Relaxed point defects in Cu3PSe4 (Pmn21)

Each is one defect in a periodic cell, named by the atoms that it adds and removes. Nearby atoms may have rearranged, and its site needn't be the most stable one. Unless it was free, the lattice is the bulk crystal's, which may come from another functional.

One interstitial Si atom (Cu24P8Se32Si, charge +2), loosely relaxed in r2SCAN:
65
Lattice="7.6747 6.6686 -6.3768 7.6747 -6.6686 -6.3768 -7.6747 6.6686 -6.3768" pbc="T T T"
P 7.673 5.472 -15.988
Se 5.81 4.421 -15.243
Se 9.538 4.422 -15.242
Se 3.905 7.877 -15.087
P 4.069 1.03 -12.89
P 11.278 1.031 -12.893
Cu 5.714 4.471 -12.854
Cu 9.633 4.476 -12.854
Cu 1.988 11.224 -12.863
P 3.84 7.781 -12.812
Cu 7.673 0.942 -12.734
Cu 1.789 4.456 -12.73
Se 2.016 8.932 -12.061
Se 2.034 2.162 -11.997
Se 5.775 2.199 -12.039
Se 9.573 2.2 -12.043
Se 3.808 5.661 -12.05
Se 7.673 5.383 -11.858
Se -0.001 12.103 -11.889
Se 0 5.723 -11.834
Si -0.002 3.118 -11.194
Cu 5.733 2.096 -9.651
Cu 9.596 2.112 -9.656
Cu 3.863 5.63 -9.656
Cu -1.84 8.835 -9.694
Cu 1.832 8.838 -9.696
P 7.675 -1.224 -9.553
Cu 3.883 -1.022 -9.559
Cu 11.47 -1.017 -9.559
Cu -1.74 2.295 -9.567
Cu 1.744 2.297 -9.57
P 7.672 5.471 -9.596
P 0.001 5.6 -9.482
Se 7.672 0.9 -8.852
Se 5.811 4.39 -8.864
Se 9.537 4.395 -8.861
Se 5.828 -2.283 -8.779
Se 9.523 -2.282 -8.777
Se 0.002 0.86 -8.696
Se 3.76 1.201 -8.707
Se -1.868 4.515 -8.742
Se 1.869 4.516 -8.74
Se -0.001 7.679 -8.733
Se -3.752 7.812 -8.745
Se 3.746 7.813 -8.748
Cu 7.674 1.233 -6.498
Cu 5.688 4.554 -6.489
Cu 7.663 -5.682 -6.406
Cu 5.881 -2.207 -6.354
P 3.833 1.114 -6.432
Cu -1.932 4.391 -6.364
Cu 1.931 4.397 -6.36
Cu 0.001 0.922 -6.327
Se 3.864 -1.005 -5.67
Se 5.658 2.267 -5.681
Se 5.63 -4.499 -5.619
Se -1.985 2.148 -5.613
Se 1.985 2.15 -5.613
Se -3.787 5.668 -5.601
Se 3.789 5.671 -5.6
Se 0 5.414 -5.446
Cu 3.814 -1.04 -3.277
Cu -1.931 2.114 -3.229
Cu 1.926 2.115 -3.227
Se -0.003 0.915 -2.421

One interstitial Si atom (Cu24P8Se32Si), loosely relaxed in r2SCAN:
65
Lattice="7.6747 6.6686 -6.3768 7.6747 -6.6686 -6.3768 -7.6747 6.6686 -6.3768" pbc="T T T"
P 7.666 5.517 -15.954
Se 9.514 4.423 -15.197
Se 5.796 4.458 -15.187
Se 3.843 7.918 -15.094
Cu 8.009 0.615 -12.914
Cu 1.997 11.237 -12.858
P 11.535 1.185 -12.809
P 3.486 1.287 -12.757
Cu 1.902 4.409 -12.818
Cu 5.811 4.448 -12.766
Cu 9.587 4.501 -12.817
P 3.816 7.855 -12.83
Cu -0.023 7.747 -12.713
Se 1.481 2.148 -12.111
Se 9.673 2.208 -12.064
Se 1.972 8.946 -12.056
Se 3.793 -0.814 -11.956
Se 3.844 5.634 -12.03
Se 6.587 2.324 -11.911
Se -0.011 5.511 -11.898
Se 7.718 5.667 -11.894
Se -0.012 12.016 -11.848
Si 4.402 2.926 -11.432
Cu 1.949 2.188 -9.777
Cu 5.832 2.109 -9.656
Cu -1.857 2.151 -9.666
Cu 9.567 2.18 -9.675
Cu 1.921 8.849 -9.681
P 7.648 -1.164 -9.574
Cu 3.796 -1.017 -9.57
Cu 11.478 -0.987 -9.557
P -0.022 5.52 -9.641
Cu 3.852 5.556 -9.624
P 7.669 5.555 -9.631
Cu -1.919 8.854 -9.595
Se -1.886 4.444 -8.912
Se 1.813 4.431 -8.864
Se 9.502 4.443 -8.857
Se 5.781 -2.227 -8.827
Se 9.509 -2.234 -8.829
Se 0.035 0.96 -8.818
Se 5.853 4.455 -8.79
Se 0.008 7.606 -8.843
Se 7.717 0.927 -8.739
Se 3.845 1.199 -8.677
Se 3.834 7.819 -8.719
Se -3.882 7.894 -8.649
Cu -2.125 4.596 -6.567
Cu 7.395 -5.892 -6.522
Cu 5.724 -2.149 -6.452
Cu 1.928 4.662 -6.506
Cu -0.017 1.191 -6.42
P 3.817 1.161 -6.382
Cu 5.668 4.532 -6.425
Se 5.69 -4.435 -5.681
Se -2.042 2.325 -5.691
Se 1.996 2.336 -5.69
Se 3.813 -0.947 -5.604
Se 5.659 2.254 -5.616
Se 3.819 5.763 -5.593
Se -0.094 5.263 -5.467
Cu -1.953 2.209 -3.313
Cu 1.903 2.195 -3.313
Cu 3.783 -0.981 -3.202
Se -0.031 0.976 -2.487

One interstitial Si atom (Cu24P8Se32Si, charge -2), loosely relaxed in r2SCAN:
65
Lattice="7.6747 6.6686 -6.3768 7.6747 -6.6686 -6.3768 -7.6747 6.6686 -6.3768" pbc="T T T"
P 7.679 5.546 -15.925
Cu 3.852 5.826 -15.902
Se 5.8 4.498 -15.185
Se 9.59 4.545 -15.157
Se 3.828 8.045 -15.031
Cu 8.047 0.732 -12.907
Cu 1.648 4.582 -12.88
Cu 2.064 11.292 -12.9
P 4.32 1.192 -12.75
P 11.491 1.173 -12.804
Cu 5.85 4.369 -12.838
Cu 9.657 4.556 -12.769
P 3.854 7.707 -12.755
Cu 0.036 7.965 -12.699
Se 6.291 2.089 -12.171
Se 1.093 2.311 -12.102
Se 2.095 9.038 -12.061
Se 9.679 2.239 -12.035
Se 7.663 5.524 -11.875
Se -0.107 5.736 -11.873
Se 0.04 11.924 -11.81
Se 3.759 4.697 -11.74
Si 3.194 2.516 -11.331
Cu 5.915 2.199 -9.84
Cu -1.883 2.219 -9.682
Cu 1.328 2.379 -9.727
Cu 2.004 8.984 -9.684
P 7.662 -1.101 -9.576
Cu 3.842 -0.81 -9.624
Cu 9.501 2.176 -9.64
P -0.008 5.631 -9.614
P 7.669 5.557 -9.607
Cu -1.875 8.9 -9.59
Cu 3.815 5.537 -9.471
Cu -3.816 5.697 -9.427
Se 3.683 1.573 -9.279
Se 9.516 4.459 -8.857
Se 5.769 -2.126 -8.802
Se 9.54 -2.124 -8.808
Se 5.906 4.396 -8.809
Se -1.829 4.474 -8.848
Se 0.087 7.712 -8.848
Se 7.638 0.987 -8.732
Se 1.736 4.492 -8.698
Se 3.844 7.817 -8.736
Se -0.129 0.923 -8.632
Se -3.799 7.931 -8.617
Cu 7.282 -6.087 -6.509
P 3.865 1.063 -6.461
Cu -1.892 4.526 -6.5
Cu 5.699 -2.128 -6.41
Cu 5.69 4.514 -6.448
Cu 2.06 4.396 -6.332
Cu 0.006 1.132 -6.228
Se 5.658 -4.451 -5.69
Se -2.007 2.298 -5.668
Se -3.727 5.759 -5.651
Se 5.631 2.265 -5.574
Se 3.864 5.76 -5.563
Se 2.064 2.163 -5.515
Se 0.069 5.336 -5.462
Se 3.848 -0.946 -5.431
Cu -1.949 2.284 -3.289
Cu 1.881 2.239 -3.127
Se -0.061 0.978 -2.429

One interstitial Si atom (Cu24P8Se32Si, charge +1, atomic moments summing to 0.7 μB), loosely relaxed in r2SCAN:
65
Lattice="7.6747 6.6686 -6.3768 7.6747 -6.6686 -6.3768 -7.6747 6.6686 -6.3768" pbc="T T T"
P 7.674 5.523 -15.969
Cu 3.837 5.733 -15.892
Se 9.512 4.425 -15.2
Se 5.808 4.487 -15.173
Se 3.836 7.994 -15.135
Cu 7.849 0.892 -12.854
P 3.837 7.898 -12.872
Cu 1.924 11.175 -12.853
P 3.831 1.044 -12.845
P 11.511 1.173 -12.792
Cu 1.975 4.43 -12.755
Cu 5.7 4.428 -12.752
Cu 9.608 4.505 -12.815
Se 1.871 2.112 -12.145
Se 5.805 2.115 -12.141
Se 1.972 8.936 -12.067
Se 9.659 2.245 -12.042
Se 0.007 5.489 -11.89
Se 7.665 5.495 -11.891
Se 3.838 5.639 -11.88
Se -0.02 12.096 -11.859
Si 3.85 3.53 -10.525
Cu -1.847 2.196 -9.671
Cu 1.948 2.176 -9.741
Cu 5.733 2.175 -9.737
Cu 9.52 2.202 -9.67
Cu 1.908 8.854 -9.694
Cu 3.833 -1.084 -9.6
P 7.672 -1.144 -9.594
P -0.064 5.557 -9.631
P 7.739 5.56 -9.633
Cu -1.901 8.896 -9.618
Cu 3.831 5.634 -9.411
Se 5.834 -2.242 -8.832
Se 9.54 -2.179 -8.796
Se 0.032 0.969 -8.824
Se 7.646 0.97 -8.82
Se -1.866 4.447 -8.842
Se 1.766 4.421 -8.754
Se 5.906 4.424 -8.758
Se 9.543 4.451 -8.845
Se 0.012 7.644 -8.838
Se -3.841 7.85 -8.712
Se 3.837 7.888 -8.696
Se 3.838 1.098 -8.628
Cu 7.498 -5.776 -6.478
Cu -1.95 4.522 -6.471
Cu 5.739 -2.168 -6.447
Cu -0.004 1.041 -6.43
Cu 7.679 1.035 -6.424
P 3.838 1.099 -6.35
Cu 2.006 4.473 -6.369
Cu 5.66 4.475 -6.372
Se 5.689 -4.423 -5.664
Se -1.974 2.275 -5.695
Se 3.84 -0.993 -5.577
Se 1.983 2.207 -5.628
Se 5.693 2.208 -5.627
Se -3.851 5.649 -5.618
Se 3.834 5.763 -5.563
Se 0.009 5.427 -5.484
Cu -1.911 2.185 -3.324
Cu 3.844 -1.041 -3.204
Cu 1.895 2.232 -3.241
Se -0.014 0.977 -2.463
